Relaxed structures from a DFT study of a Si vacancy near the interface of SiO2 on the polar faces of 4H-SiC

They can include metastable forms and reference structures, such as a clean host or a free molecule. Learned potentials proposed many of the starting structures, and made any amorphous part.

A periodic cell (C91H8O63Si119), relaxed in r2SCAN:
281
Lattice="11.0972 0 0 -0.4268 11.089 0 -0.8096 0.6209 25.9901" pbc="T T T"
C 4.057 4.638 0.506
C 3.156 7.625 0.607
C 7.957 1.042 0.739
C 4.928 1.638 0.651
C 0.967 5.304 0.728
C 6.151 6.866 0.695
C 8.272 9.029 0.703
C 10.847 0.114 0.763
C 1.883 2.386 0.76
C 10.01 3.053 0.786
C 7.03 3.893 0.777
C 9.179 6.069 0.813
C 0.177 8.291 0.801
C 5.298 9.819 0.782
C 2.313 10.563 0.757
Si 3.623 2.902 1.236
Si 2.749 5.856 1.169
Si 5.735 5.134 1.293
Si 4.868 8.087 1.323
Si 1.89 8.82 1.337
Si 7.029 10.323 1.271
Si 1.456 0.664 1.378
Si 6.593 2.179 1.35
Si 0.602 3.582 1.384
Si 8.735 4.32 1.391
Si -0.23 6.588 1.435
Si 7.848 7.323 1.351
Si 9.979 9.502 1.377
Si 4.03 11.046 1.363
Si 9.63 1.367 1.497
C 2.75 5.849 3.125
C 6.595 2.158 3.239
C 3.62 2.905 3.164
C 5.73 5.117 3.195
C 7.875 7.323 3.235
C 4.876 8.076 3.211
C 1.904 8.809 3.229
C 7.034 10.316 3.193
C 4.035 11.042 3.242
C 1.468 0.674 3.259
C 9.601 1.393 3.332
C 0.618 3.615 3.263
C 8.736 4.362 3.265
C -0.223 6.577 3.29
C 9.999 9.525 3.26
Si 5.311 3.394 3.845
Si 2.341 4.131 3.821
Si 4.45 6.346 3.823
Si 6.591 8.575 3.837
Si 6.172 0.435 3.863
Si 3.185 1.185 3.856
Si 0.211 1.901 3.92
Si 8.3 2.64 3.895
Si 10.445 4.85 3.896
Si 7.439 5.6 3.86
Si 1.496 7.077 3.853
Si 9.581 7.809 3.892
Si 3.607 9.311 3.863
Si 0.618 10.032 3.879
Si 8.727 10.756 3.9
C 5.318 3.392 5.748
C 2.346 4.132 5.734
C 4.46 6.35 5.729
C 6.595 8.572 5.739
C 6.175 0.427 5.757
C 3.187 1.183 5.758
C 0.205 1.905 5.795
C 8.302 2.644 5.779
C 10.446 4.857 5.777
C 7.448 5.605 5.755
C 1.494 7.08 5.752
C 9.588 7.814 5.778
C 3.612 9.311 5.759
C 0.623 10.037 5.775
C 8.729 10.764 5.782
Si 1.485 0.677 6.404
Si 9.585 1.405 6.391
Si 6.59 2.15 6.384
Si 3.618 2.903 6.389
Si 0.644 3.635 6.386
Si 8.734 4.374 6.391
Si 5.737 5.122 6.372
Si 2.768 5.85 6.382
Si -0.215 6.585 6.386
Si 7.87 7.335 6.376
Si 4.891 8.073 6.375
Si 1.911 8.807 6.388
Si 10.013 9.54 6.407
Si 7.021 10.286 6.4
Si 4.04 11.037 6.388
C 1.486 0.682 8.294
C 9.587 1.406 8.264
C 6.59 2.145 8.268
C 3.624 2.9 8.29
C 0.652 3.636 8.264
C 8.742 4.377 8.276
C 5.742 5.129 8.261
C 2.771 5.849 8.276
C -0.21 6.589 8.269
C 7.871 7.345 8.257
C 4.897 8.073 8.27
C 1.912 8.81 8.275
C 10.015 9.546 8.295
C 7.023 10.292 8.293
C 4.038 11.038 8.281
Si 7.883 0.936 8.915
Si 4.893 1.667 8.945
Si 1.922 2.412 8.93
Si 10.049 3.12 8.869
Si 7.005 3.874 8.863
Si 4.051 4.623 8.928
Si 1.069 5.352 8.914
Si 9.163 6.136 8.878
Si 6.181 6.849 8.919
Si 3.192 7.576 8.909
Si 0.208 8.312 8.91
Si 8.301 9.053 8.926
Si 5.308 9.801 8.912
Si 2.339 10.535 8.916
Si -0.656 11.278 8.916
C 10.066 3.107 10.734
C 7.004 3.868 10.718
C 7.888 0.953 10.823
C 1.929 2.419 10.836
C 4.07 4.626 10.837
C 1.083 5.341 10.816
C 9.159 6.154 10.753
C 6.185 6.859 10.831
C 3.19 7.58 10.8
C 0.206 8.305 10.799
C 8.299 9.064 10.832
C 5.302 9.809 10.799
C 2.336 10.539 10.804
C -0.656 11.285 10.808
C 4.895 1.669 10.877
Si 8.748 4.37 11.147
Si 1.485 0.687 11.417
Si 5.8 5.118 11.43
Si -0.215 6.558 11.399
Si 1.911 8.813 11.423
Si 10.028 9.553 11.409
Si 6.999 10.294 11.415
Si 9.597 1.428 11.471
Si 6.617 2.181 11.478
Si 3.622 2.921 11.51
Si 0.629 3.626 11.466
Si 2.797 5.859 11.46
Si 7.867 7.359 11.528
Si 4.901 8.096 11.457
Si 4.027 11.018 11.481
C 8.783 4.32 12.873
C 7.01 10.484 13.231
C 1.49 0.688 13.274
C 5.878 5.106 13.317
C -0.152 6.475 13.281
C 4.771 8.079 13.299
C 1.886 8.815 13.299
C 10.045 9.543 13.274
C 6.63 2.197 13.425
C 0.608 3.611 13.42
C 2.859 5.866 13.364
C 4.006 11.013 13.403
C 9.599 1.417 13.462
C 3.611 2.944 13.473
C 8.071 7.218 13.542
Si 8.392 2.847 13.922
Si 10.257 4.763 13.876
Si 7.706 5.388 13.902
Si 4.643 6.358 13.947
Si 1.517 7.069 13.896
Si 9.818 7.76 13.853
Si 0.637 10.063 13.902
Si 8.709 10.715 13.937
Si 6.135 0.432 13.993
Si 3.17 1.177 13.964
Si 0.241 1.869 14.007
Si 5.366 3.445 14.002
Si 3.572 9.254 14.043
Si 2.285 4.211 14.054
O 7.443 8.094 14.614
C 8.792 4.337 15.203
H 1.337 7.142 15.335
O 9.85 7.91 15.489
O 0.692 10.244 15.548
O 8.587 10.32 15.538
O 2.973 1.072 15.596
O 5.509 3.665 15.637
O 4.829 6.225 15.584
O 5.617 11.432 15.608
O 0.434 1.677 15.672
O 2.012 4.506 15.669
O 3.344 8.966 15.665
Si 8.472 8.712 15.812
Si 1.555 0.58 16.229
H 8.787 4.361 16.289
Si 5.192 4.968 16.554
H 10.393 1.716 17.135
Si 2.392 5.162 17.114
O 2.405 6.781 17.121
Si 3.081 8.263 17.119
Si 6.204 0.658 17.171
O 7.424 1.707 17.318
O 8.169 8.505 17.346
O 3.88 4.628 17.434
O 6.274 5.325 17.699
O 1.688 0.471 17.826
O 4.86 1.367 17.756
O 4.54 8.135 17.8
O 6.055 10.335 17.929
O 9.983 1.451 17.97
O 2.133 9.16 18.082
O 1.501 4.581 18.337
Si 8.572 2.081 18.392
O 8.692 3.7 18.531
O 8.878 6.378 18.712
Si 5.528 9.012 18.718
Si 8.227 7.856 18.817
Si 1.501 10.382 18.939
Si 4.555 2.172 19.133
O 3.002 2.591 19.262
O 5.505 3.433 19.34
Si 5.867 5.001 19.281
O 6.672 7.994 19.253
Si 8.667 4.987 19.516
Si 1.89 3.686 19.649
O 0.071 10.1 19.606
O 8.111 1.399 19.785
H 4.804 5.857 19.795
O 9.071 8.672 19.902
O 4.747 9.523 20.018
O 0.539 2.965 20.182
O 7.203 5.14 20.19
O 2.474 10.729 20.205
O 4.976 1.157 20.312
O 9.785 4.797 20.658
Si 10.053 9.672 20.681
Si 4.026 10.776 20.707
O 2.443 4.614 20.89
Si 8.646 1.111 21.275
Si -0.506 3.539 21.293
O 9.184 10.899 21.28
O 9.549 2.391 21.714
O 1.035 6.646 21.734
O -0.325 8.922 21.926
O 7.34 0.918 22.231
Si 1.646 5.209 22.179
O 4.499 10.674 22.254
O 0.415 4.164 22.496
Si 0.167 7.609 22.701
Si 5.611 11.523 23.089
O 9.952 6.772 23.19
O 2.513 5.505 23.517
O 5.218 1.578 23.849
O 1.122 7.962 23.973
O 8.827 4.457 24.104
O 4.104 3.705 24.227
O 9.767 2.036 24.322
O 5.071 5.993 24.309
O 3.922 8.178 24.258
O 6.67 8.249 24.277
O 2.389 10.128 24.335
O 8.701 10.38 24.334
O 6.149 10.653 24.327
O -0.005 11.233 24.331
O 2.614 1.592 24.371
Si 9.584 5.875 24.474
Si 3.67 5.18 24.61
Si 2.421 8.564 24.739
Si 4.068 2.211 24.759
Si 5.31 7.517 24.815
Si 7.311 9.671 24.841
Si 1.495 11.325 24.905
Si 9.629 11.627 24.888
Si 8.796 3.122 25.051
O 7.445 2.139 25.33
O -0.094 5.681 25.284
O 8.544 6.766 25.353
H 0.993 3.02 25.655
H 6.254 4.501 25.673
H -0.653 8.864 25.695
H 4.455 10.455 25.68

A periodic cell (C91H8O63Si119, charge +1, net moment 1 μB), relaxed in r2SCAN:
281
Lattice="11.0972 0 0 -0.4268 11.089 0 -0.8096 0.6209 25.9901" pbc="T T T"
C 4.055 4.624 0.506
C 4.925 1.623 0.635
C 3.163 7.615 0.632
C 7.949 1.03 0.733
C 0.961 5.289 0.725
C 6.149 6.853 0.701
C 8.267 9.016 0.7
C 10.841 0.1 0.755
C 1.877 2.37 0.753
C 10.002 3.038 0.777
C 7.022 3.879 0.777
C 9.172 6.054 0.814
C 0.173 8.277 0.801
C 5.294 9.803 0.777
C 2.308 10.547 0.75
Si 3.617 2.886 1.225
Si 2.744 5.841 1.165
Si 6.584 2.164 1.342
Si 5.729 5.119 1.293
Si 7.844 7.31 1.349
Si 4.868 8.074 1.331
Si 1.885 8.807 1.338
Si 7.022 10.31 1.263
Si 1.449 0.649 1.37
Si 0.595 3.566 1.376
Si 8.727 4.304 1.385
Si -0.236 6.573 1.43
Si 9.974 9.488 1.371
Si 4.023 11.031 1.351
Si 9.623 1.352 1.486
C 2.737 5.83 3.124
C 6.579 2.14 3.232
C 3.607 2.887 3.159
C 5.715 5.1 3.195
C 7.863 7.307 3.233
C 4.865 8.06 3.216
C 1.891 8.793 3.23
C 7.019 10.3 3.188
C 4.02 11.024 3.235
C 1.454 0.656 3.254
C 9.588 1.375 3.324
C 0.605 3.596 3.258
C 8.722 4.343 3.261
C -0.234 6.558 3.286
C 9.987 9.509 3.255
Si 3.17 1.168 3.848
Si 5.295 3.376 3.838
Si 2.326 4.113 3.816
Si 7.424 5.581 3.85
Si 4.434 6.328 3.819
Si 1.484 7.059 3.846
Si 6.577 8.559 3.83
Si 6.155 0.418 3.852
Si 0.195 1.883 3.913
Si 8.283 2.619 3.883
Si 10.432 4.83 3.886
Si 9.569 7.791 3.881
Si 3.593 9.295 3.858
Si 0.605 10.014 3.872
Si 8.712 10.739 3.889
C 6.149 0.408 5.749
C 5.294 3.372 5.747
C 2.324 4.114 5.736
C 7.425 5.581 5.746
C 4.437 6.33 5.73
C 1.479 7.06 5.748
C 6.573 8.552 5.734
C 3.164 1.165 5.756
C 0.182 1.885 5.793
C 8.278 2.618 5.768
C 10.427 4.835 5.77
C 9.57 7.793 5.768
C 3.591 9.292 5.759
C 0.605 10.018 5.772
C 8.707 10.743 5.774
Si 1.462 0.658 6.396
Si 9.559 1.383 6.381
Si 6.567 2.128 6.373
Si 3.593 2.884 6.385
Si 0.622 3.614 6.381
Si 8.711 4.346 6.367
Si 5.713 5.102 6.363
Si 2.747 5.83 6.382
Si -0.231 6.563 6.366
Si 7.848 7.313 6.353
Si 4.868 8.053 6.366
Si 1.89 8.785 6.383
Si 9.994 9.518 6.387
Si 6.995 10.268 6.378
Si 4.015 11.018 6.379
C -0.227 6.564 8.249
C 7.848 7.32 8.236
C 1.455 0.659 8.293
C 9.553 1.38 8.262
C 6.559 2.122 8.265
C 3.591 2.881 8.295
C 0.624 3.612 8.27
C 8.712 4.343 8.25
C 5.71 5.108 8.259
C 2.744 5.829 8.291
C 4.867 8.052 8.272
C 1.884 8.784 8.282
C 9.99 9.521 8.277
C 6.986 10.273 8.271
C 4.004 11.017 8.28
Si 6.976 3.854 8.843
Si 9.147 6.095 8.816
Si 7.847 0.906 8.907
Si 4.857 1.647 8.933
Si 1.889 2.385 8.931
Si 10.016 3.094 8.859
Si 4.02 4.601 8.935
Si 1.04 5.329 8.916
Si 6.157 6.828 8.897
Si 3.165 7.555 8.918
Si 0.174 8.283 8.897
Si 8.267 9.041 8.873
Si 5.278 9.782 8.895
Si 2.302 10.511 8.909
Si -0.69 11.252 8.899
C 10.023 3.077 10.732
C 6.969 3.852 10.7
C 9.156 6.094 10.671
C 7.836 0.907 10.83
C 1.048 5.318 10.834
C 6.171 6.847 10.83
C 3.166 7.562 10.837
C 0.155 8.272 10.798
C 8.248 9.062 10.768
C 5.257 9.793 10.792
C 2.284 10.508 10.808
C -0.705 11.251 10.798
C 4.849 1.648 10.868
C 1.886 2.382 10.855
C 4.035 4.606 10.863
Si 8.71 4.344 11.135
Si 1.423 0.645 11.411
Si 9.546 1.396 11.448
Si 6.575 2.169 11.438
Si 5.78 5.107 11.427
Si -0.269 6.523 11.404
Si 7.928 7.319 11.365
Si 4.875 8.087 11.442
Si 1.853 8.784 11.419
Si 9.955 9.52 11.37
Si 6.944 10.268 11.416
Si 3.579 2.89 11.521
Si 0.586 3.597 11.468
Si 2.755 5.837 11.482
Si 3.974 11.002 11.459
C 8.728 4.322 12.867
C 9.853 9.455 13.238
C 1.379 0.606 13.299
C 5.857 5.145 13.311
C -0.325 6.467 13.299
C 1.799 8.78 13.326
C 6.817 10.203 13.341
C 9.506 1.369 13.421
C 6.585 2.194 13.357
C 0.565 3.572 13.431
C 2.791 5.883 13.395
C 4.933 8.189 13.37
C 3.937 10.996 13.384
C 3.555 2.899 13.519
Si 9.369 7.611 13.782
Si 0.462 9.961 13.817
Si 6.059 0.485 13.937
Si 8.335 2.831 13.889
Si 10.21 4.715 13.872
Si 1.363 7.041 13.927
C 6.259 8.842 13.882
Si 8.583 10.678 13.926
Si 3.077 1.102 13.975
Si 0.147 1.825 13.992
Si 5.344 3.444 13.978
Si 7.734 5.41 13.975
Si 4.606 6.38 13.963
Si 3.489 9.253 14.024
Si 2.248 4.193 14.077
O 6.864 8.284 14.786
C 8.799 4.224 15.205
H 1.21 7.124 15.379
O 9.625 7.914 15.414
O 5.977 0.603 15.541
O 2.822 0.749 15.586
O 5.537 3.655 15.601
O 4.796 6.206 15.588
O 3.306 8.946 15.638
O 8.74 10.48 15.57
O 0.365 1.606 15.667
O 2.003 4.475 15.697
O 0.23 10.076 15.663
Si 9.73 9.34 16.143
Si 1.394 0.49 16.291
H 8.8 4.24 16.289
Si 5.219 4.945 16.531
Si 6.21 0.924 17.094
H 10.39 1.906 17.111
Si 2.447 5.134 17.125
O 2.532 6.752 17.112
Si 3.157 8.251 17.118
O 7.452 1.933 17.293
O 3.927 4.565 17.426
O 6.33 5.311 17.634
O 4.887 1.627 17.722
O 9.586 9.069 17.701
O 6.097 10.565 17.726
O 4.638 8.284 17.759
O 9.998 1.567 17.926
O 1.158 11.443 17.865
O 2.097 9.084 18.026
Si 8.609 2.235 18.389
O 1.553 4.59 18.355
O 8.79 3.85 18.515
O 7.142 8.304 18.531
Si 5.783 9.178 18.476
O 9.164 6.562 18.608
Si 8.735 8.123 18.754
Si 1.584 10.291 18.982
Si 4.633 2.302 19.183
Si 5.971 5.127 19.244
O 3.063 2.637 19.375
Si 8.819 5.193 19.433
O 5.556 3.582 19.483
Si 1.933 3.74 19.702
H 4.931 6.052 19.692
O 8.171 1.507 19.766
O 0.247 10.048 19.828
O 5.219 9.591 19.93
O 2.764 10.609 20.047
O 7.339 5.409 20.059
O 5.133 1.183 20.229
O 0.572 3.026 20.217
O 9.128 8.685 20.206
O 9.889 4.951 20.61
Si 4.302 10.753 20.588
O 2.458 4.723 20.902
Si -0.953 9.752 20.875
Si 8.695 1.233 21.274
Si -0.483 3.664 21.289
O 9.301 11.066 21.296
O 9.527 2.561 21.703
O 1.052 6.757 21.776
O 7.398 0.987 22.228
Si 1.662 5.309 22.197
O -0.297 9.051 22.171
O 4.645 10.654 22.162
O 0.428 4.267 22.505
Si 0.167 7.65 22.801
Si 5.67 11.544 23.067
O 9.948 6.778 23.206
O 2.538 5.557 23.53
O 5.202 1.562 23.799
O 8.816 4.447 24.095
O 1.111 7.915 24.093
O 4.085 3.696 24.211
O 9.74 2.014 24.302
O 5.09 5.978 24.319
O 3.924 8.164 24.271
O 6.662 8.251 24.276
O 2.385 10.105 24.327
O 8.716 10.351 24.331
O 6.182 10.676 24.314
O -0.005 11.236 24.324
O 2.615 1.573 24.359
Si 9.572 5.861 24.476
Si 3.682 5.175 24.615
Si 4.068 2.197 24.736
Si 5.315 7.506 24.822
Si 2.433 8.552 24.776
Si 7.316 9.664 24.837
Si 1.494 11.308 24.896
Si 9.626 11.613 24.88
Si 8.782 3.108 25.039
O 7.424 2.137 25.323
O -0.109 5.649 25.287
O 8.53 6.751 25.354
H 0.985 3.003 25.647
H 6.245 4.49 25.672
H -0.656 8.851 25.696
H 4.452 10.433 25.674

A periodic cell (C91H8O63Si119, charge +1, net moment 1 μB), relaxed in r2SCAN:
281
Lattice="11.0972 0 0 -0.4268 11.089 0 -0.8096 0.6209 25.9901" pbc="T T T"
C 4.059 4.631 0.504
C 4.93 1.63 0.645
C 3.168 7.62 0.623
C 7.958 1.037 0.734
C 0.969 5.297 0.724
C 6.155 6.859 0.698
C 8.274 9.023 0.699
C 10.848 0.108 0.759
C 1.884 2.378 0.757
C 10.011 3.047 0.782
C 7.03 3.885 0.776
C 9.181 6.062 0.81
C 0.18 8.285 0.8
C 5.301 9.811 0.78
C 2.316 10.556 0.754
Si 3.624 2.894 1.229
Si 2.751 5.848 1.164
Si 6.593 2.17 1.344
Si 5.736 5.125 1.289
Si 7.851 7.317 1.346
Si 4.874 8.08 1.327
Si 1.893 8.814 1.335
Si 7.031 10.317 1.264
Si 1.457 0.657 1.373
Si 0.603 3.574 1.377
Si 8.735 4.312 1.385
Si -0.228 6.581 1.429
Si 9.98 9.496 1.371
Si 4.031 11.038 1.356
Si 9.631 1.36 1.49
C 2.747 5.838 3.125
C 6.591 2.146 3.236
C 3.617 2.893 3.163
C 5.725 5.106 3.195
C 7.872 7.314 3.233
C 4.874 8.067 3.215
C 1.902 8.8 3.229
C 7.03 10.307 3.19
C 4.032 11.031 3.24
C 1.465 0.664 3.258
C 9.598 1.383 3.329
C 0.615 3.604 3.261
C 8.732 4.351 3.262
C -0.225 6.567 3.287
C 9.996 9.517 3.257
Si 5.307 3.382 3.839
Si 2.337 4.119 3.816
Si 7.435 5.589 3.85
Si 4.445 6.335 3.817
Si 1.493 7.067 3.844
Si 6.588 8.567 3.83
Si 6.168 0.424 3.856
Si 3.182 1.173 3.852
Si 0.206 1.89 3.916
Si 8.295 2.628 3.888
Si 10.441 4.839 3.887
Si 9.578 7.8 3.882
Si 3.603 9.302 3.858
Si 0.615 10.022 3.872
Si 8.722 10.747 3.894
C 5.31 3.375 5.749
C 2.338 4.117 5.735
C 7.438 5.592 5.748
C 4.45 6.337 5.729
C 1.488 7.068 5.747
C 6.586 8.561 5.737
C 6.166 0.413 5.757
C 3.182 1.166 5.762
C 0.195 1.891 5.797
C 8.293 2.629 5.776
C 10.437 4.845 5.772
C 9.58 7.804 5.771
C 3.603 9.299 5.759
C 0.617 10.026 5.772
C 8.718 10.752 5.782
Si 1.478 0.665 6.399
Si 9.572 1.393 6.39
Si 6.583 2.132 6.381
Si 3.61 2.887 6.384
Si 0.633 3.623 6.379
Si 8.723 4.359 6.375
Si 5.727 5.106 6.359
Si 2.756 5.836 6.373
Si -0.223 6.574 6.368
Si 7.86 7.323 6.359
Si 4.88 8.062 6.361
Si 1.901 8.794 6.379
Si 10.007 9.53 6.393
Si 7.009 10.274 6.394
Si 4.035 11.02 6.388
C 7.856 7.334 8.244
C 1.477 0.669 8.296
C 9.568 1.391 8.273
C 6.579 2.121 8.275
C 3.611 2.88 8.292
C 0.635 3.623 8.265
C 8.724 4.36 8.262
C 5.724 5.108 8.255
C 2.751 5.833 8.278
C -0.223 6.58 8.253
C 4.879 8.057 8.268
C 1.9 8.796 8.277
C 10.008 9.538 8.283
C 7.007 10.275 8.298
C 4.035 11.013 8.3
Si 6.991 3.852 8.849
Si 9.151 6.118 8.84
Si 7.868 0.908 8.934
Si 4.881 1.647 8.946
Si 1.905 2.401 8.926
Si 10.029 3.109 8.863
Si 4.029 4.603 8.916
Si 1.042 5.342 8.906
Si 6.161 6.83 8.881
Si 3.174 7.558 8.89
Si 0.19 8.3 8.894
Si 8.297 9.047 8.9
Si 5.307 9.772 8.922
Si 2.327 10.521 8.913
Si -0.667 11.27 8.91
C 10.033 3.106 10.734
C 6.981 3.84 10.707
C 9.141 6.138 10.701
C 1.905 2.415 10.838
C 4.035 4.608 10.831
C 1.035 5.341 10.82
C 6.165 6.83 10.808
C 3.161 7.554 10.807
C 0.187 8.298 10.789
C 8.308 9.053 10.792
C 2.327 10.522 10.809
C -0.665 11.287 10.806
C 7.87 0.9 10.867
C 4.88 1.64 10.887
C 5.309 9.756 10.869
Si 8.719 4.371 11.131
Si 1.475 0.683 11.414
Si 5.772 5.086 11.392
Si 2.743 5.828 11.443
Si -0.267 6.566 11.397
Si 7.876 7.343 11.42
Si 4.855 8.02 11.393
Si 1.88 8.801 11.404
Si 10.023 9.556 11.395
Si 9.584 1.432 11.469
Si 6.605 2.152 11.478
Si 3.6 2.898 11.506
Si 0.594 3.624 11.466
Si 7.039 10.239 11.479
Si 4.022 10.986 11.482
C 8.71 4.403 12.86
C 1.5 0.691 13.275
C 5.817 5.125 13.268
C -0.288 6.54 13.297
C 7.882 7.446 13.34
C 1.863 8.784 13.284
C 10.055 9.586 13.264
C 9.591 1.484 13.445
C 6.627 2.152 13.421
C 0.562 3.642 13.423
C 2.765 5.863 13.35
C 7.094 10.127 13.388
C 4.051 10.931 13.408
C 3.596 2.922 13.476
Si 8.349 2.917 13.914
Si 10.188 4.816 13.877
Si 7.623 5.53 13.854
Si 4.517 6.332 13.87
Si 1.403 7.064 13.902
Si 9.643 7.855 13.854
Si 0.633 10.071 13.897
Si 8.781 10.801 13.944
Si 6.212 0.346 14.008
Si 3.182 1.145 13.982
Si 0.238 1.891 14.008
Si 5.353 3.427 13.986
C 7.122 8.663 13.976
Si 3.479 9.23 14.033
Si 2.245 4.196 14.061
C 8.716 4.451 15.186
H 1.265 7.152 15.348
O 7.104 8.616 15.379
O 4.799 6.274 15.497
O 9.63 7.982 15.485
O 0.715 10.22 15.542
O 6.053 0.386 15.608
O 2.986 1.025 15.61
O 5.512 3.71 15.602
O 3.393 8.895 15.623
O 8.815 10.56 15.578
O 0.455 1.673 15.664
O 1.989 4.503 15.668
Si 8.555 9.037 16.103
Si 1.551 0.562 16.241
H 8.707 4.486 16.272
Si 5.194 5.025 16.501
H 10.416 1.767 17.133
Si 2.389 5.163 17.108
O 2.412 6.783 17.093
Si 3.103 8.248 17.127
Si 6.237 0.712 17.168
O 7.454 1.762 17.306
O 3.894 4.664 17.385
O 6.281 5.384 17.632
O 8.688 8.937 17.675
O 1.654 0.447 17.839
O 4.889 1.401 17.757
O 4.565 8.162 17.788
O 6.118 10.367 17.869
O 10.012 1.512 17.973
O 2.139 9.166 18.036
O 1.51 4.598 18.334
Si 8.6 2.146 18.388
O 8.719 3.77 18.49
O 8.959 6.473 18.677
Si 5.589 9.053 18.663
Si 8.385 7.969 18.935
Si 1.496 10.353 18.947
Si 4.58 2.219 19.131
O 6.775 8.043 19.089
O 3.025 2.634 19.248
Si 5.899 5.058 19.225
O 5.535 3.487 19.305
Si 8.716 5.067 19.467
O 0.083 10.009 19.632
Si 1.902 3.713 19.657
H 4.833 5.912 19.734
O 8.139 1.457 19.778
O 4.837 9.573 19.974
O 7.24 5.23 20.116
O 0.554 2.991 20.189
O 9.07 8.586 20.243
O 2.513 10.704 20.174
O 4.98 1.196 20.309
O 9.818 4.854 20.618
Si 4.066 10.793 20.681
Si -0.994 9.691 20.801
O 2.45 4.659 20.88
Si 8.672 1.164 21.274
Si -0.499 3.594 21.284
O 9.256 10.983 21.282
O 9.539 2.468 21.713
O 1.054 6.701 21.747
O -0.227 9.026 22.062
O 7.363 0.931 22.218
Si 1.658 5.254 22.175
O 4.532 10.677 22.225
O 0.419 4.218 22.486
Si 0.195 7.638 22.753
Si 5.633 11.53 23.077
O 9.966 6.795 23.197
O 2.532 5.519 23.51
O 5.226 1.576 23.834
O 1.14 7.918 24.044
O 8.833 4.46 24.097
O 4.102 3.7 24.222
O 9.762 2.03 24.312
O 5.083 5.986 24.313
O 3.936 8.178 24.267
O 6.678 8.244 24.277
O 2.389 10.114 24.331
O 8.71 10.371 24.33
O 6.162 10.653 24.313
O -0.001 11.236 24.329
O 2.623 1.58 24.364
Si 9.59 5.877 24.468
Si 3.679 5.176 24.607
Si 4.074 2.204 24.749
Si 5.321 7.51 24.818
Si 2.441 8.558 24.761
Si 7.318 9.666 24.835
Si 1.499 11.316 24.899
Si 9.632 11.624 24.883
Si 8.797 3.12 25.042
O 7.445 2.138 25.326
O -0.094 5.662 25.284
O 8.549 6.764 25.352
H 0.993 3.01 25.651
H 6.252 4.493 25.671
H -0.65 8.858 25.694
H 4.459 10.443 25.677
